Relaxed surfaces of NaSrP (Pnma)

Miller indices refer to the conventional cell with roughly a = 7.7 Å, b = 4.5 Å, c = 8.8 Å. A slab's termination, or an adsorbate's site, needn't be the most stable one. Unless it was free, the lattice is the bulk crystal's, which may come from another functional.

A (210) slab (16 Na, 16 P and 16 Sr atoms), relaxed in r2SCAN:
48
Lattice="8.863 0 0 0 11.8143 0 0 0 25.5964" pbc="T T F"
P 7.71 2.814 7.892
P 5.584 8.721 7.892
Sr 6.042 5.655 7.983
Sr 7.253 11.562 7.983
Na 5.003 2.425 8.318
Na 0.629 4.922 8.289
Na 8.292 8.332 8.318
Na 3.802 10.829 8.289
Sr 1.445 1.846 9.048
Sr 2.986 7.753 9.048
P 3.352 4.595 9.168
P 1.08 10.502 9.168
P 5.426 0.373 10.537
P 7.868 6.28 10.537
Sr 7.219 3.172 10.863
Sr 6.075 9.079 10.863
Na 4.997 5.736 11.292
Na 8.298 11.643 11.292
Na 3.874 2.661 11.373
Na 0.558 8.568 11.373
Sr 1.595 5.224 11.819
Sr 2.837 11.132 11.819
P 1.048 2.088 12.088
P 3.383 7.995 12.088
P 5.48 3.82 13.508
P 7.815 9.727 13.508
Sr 6.026 0.683 13.777
Sr 7.268 6.59 13.777
Na 8.305 3.246 14.224
Na 4.989 9.154 14.224
Na 0.565 0.171 14.305
Na 3.866 6.078 14.305
Sr 2.788 2.736 14.734
Sr 1.644 8.643 14.734
P 0.995 5.534 15.059
P 3.437 11.441 15.059
P 7.783 1.312 16.429
P 5.511 7.22 16.429
Sr 5.877 4.061 16.548
Sr 7.418 9.968 16.548
Na 5.061 0.985 17.307
Na 0.571 3.482 17.279
Na 8.234 6.893 17.307
Na 3.86 9.389 17.279
Sr 1.61 0.252 17.613
Sr 2.821 6.16 17.613
P 3.279 3.093 17.704
P 1.153 9 17.704

A (102) slab (12 Na, 12 P and 12 Sr atoms), relaxed in r2SCAN:
36
Lattice="4.4966 0 0 0 17.7017 0 0 0 26.8009" pbc="T T F"
Na 1.124 17.538 7.788
Sr 3.372 2.977 8.277
Na 3.372 10.674 8.48
Sr 3.372 6.979 8.966
P 3.372 0.181 9.363
P 1.124 4.453 9.468
P 1.124 8.905 9.531
P 3.372 13.178 9.945
Sr 1.124 15.098 10.119
Na 1.124 11.668 10.437
Sr 1.124 1.582 11.138
Na 3.372 4.427 11.428
Na 1.124 6.836 11.525
Sr 3.372 9.551 11.865
Na 3.372 16.961 12.336
Sr 3.372 13.295 12.841
P 3.372 6.693 13.224
P 3.372 2.15 13.346
P 1.124 15.551 13.455
P 1.124 11.009 13.577
Sr 1.124 4.407 13.96
Na 1.124 0.741 14.465
Sr 1.124 8.151 14.936
Na 3.372 10.866 15.276
Na 1.124 13.275 15.373
Sr 3.372 16.12 15.663
Na 3.372 6.034 16.364
Sr 3.372 2.604 16.682
P 1.124 4.523 16.856
P 3.372 8.796 17.27
P 3.372 13.249 17.333
P 1.124 17.521 17.438
Sr 1.124 10.723 17.835
Na 1.124 7.027 18.321
Sr 1.124 14.725 18.524
Na 3.372 0.164 19.013

A (001) slab (8 Na, 8 P and 8 Sr atoms), relaxed in r2SCAN:
24
Lattice="4.4966 0 0 0 7.6615 0 0 0 31.9064" pbc="T T F"
Sr 1.124 3.698 7.883
P 3.372 2.023 8.512
Na 3.372 6.821 8.68
Na 1.124 0.966 9.828
P 1.124 5.743 10.267
Sr 3.372 3.621 11.03
Sr 3.372 7.459 12.105
P 1.124 1.923 12.739
Na 1.124 4.917 13.192
Na 3.372 2.783 14.323
P 3.372 5.763 14.757
Sr 1.124 0.269 15.36
Sr 1.124 4.099 16.546
P 3.372 1.932 17.15
Na 3.372 6.614 17.584
Na 1.124 1.086 18.715
P 1.124 5.754 19.168
Sr 3.372 3.629 19.801
Sr 3.372 7.452 20.876
P 1.124 1.912 21.639
Na 1.124 4.797 22.079
Na 3.372 2.99 23.226
P 3.372 5.854 23.394
Sr 1.124 7.529 24.024

A (011) slab (12 Na, 12 P and 12 Sr atoms), relaxed in r2SCAN:
36
Lattice="7.6615 0 0 0 9.9384 0 0 0 26.8783" pbc="T T F"
Sr 4.418 0.018 8.037
Sr 7.074 4.988 8.037
Na 1.108 2.051 8.669
Na 2.723 7.021 8.669
P 5.848 2.452 8.967
P 5.644 7.422 8.967
P 1.707 4.663 9.941
P 2.124 9.632 9.941
Na 4.56 4.92 10.012
Na 6.932 9.889 10.012
Sr 3.655 1.972 11.233
Sr 0.175 6.941 11.233
Sr 7.372 3.029 11.715
Sr 4.12 7.998 11.715
Na 1.093 0.009 12.648
Na 2.738 4.978 12.648
P 5.815 0.403 12.909
P 5.677 5.372 12.909
P 1.984 2.532 13.969
P 1.846 7.501 13.969
Na 4.924 2.926 14.23
Na 6.568 7.895 14.23
Sr 0.29 4.875 15.164
Sr 3.541 9.844 15.164
Sr 7.486 0.963 15.645
Sr 4.006 5.932 15.645
Na 3.101 2.984 16.866
P 5.955 3.241 16.937
Na 0.729 7.953 16.866
P 5.537 8.21 16.937
P 2.017 0.482 17.911
P 1.814 5.452 17.911
Na 4.939 0.883 18.21
Na 6.553 5.853 18.21
Sr 0.587 2.916 18.842
Sr 3.243 7.886 18.842

A (111) slab (12 Na, 12 P and 12 Sr atoms), relaxed in r2SCAN:
36
Lattice="8.8836 0 0 2.2761 9.6743 0 0 0 25.6834" pbc="T T F"
Na 0.1 0.162 7.679
Na 5.062 5.716 7.992
Sr 7.335 8.436 8.139
P 4.482 8.544 8.877
P 3.195 3.97 9.121
Sr 1.971 6.622 9.447
P 6.84 0.793 9.527
Sr 9.218 3.174 9.553
P 7.808 5.893 9.647
Na 5.887 3.627 10.052
Sr 3.564 1.202 10.464
Na 2.66 9.546 10.92
Na 8.579 8.212 11.285
Sr 5.25 6.867 11.417
Na 3.003 4.374 11.862
P 0.996 2.333 12.457
P 2.237 7.125 12.541
Sr 8.555 5.092 12.811
Sr 6.936 1.473 12.872
P 6.647 9.115 13.143
P 5.612 4.232 13.227
Na 3.605 2.191 13.822
Sr 3.633 9.373 14.267
Na 9.188 8.028 14.398
Na 6.224 6.693 14.764
Sr 3.044 5.363 15.219
Na 0.721 2.938 15.632
P 7.683 0.673 16.037
Sr 6.273 3.391 16.131
P 8.652 5.772 16.156
Sr 6.913 9.617 16.236
P 3.413 2.595 16.562
P 4.401 7.696 16.807
Sr 10.433 7.804 17.544
Na 1.545 0.849 17.691
Na 6.508 6.403 18.005
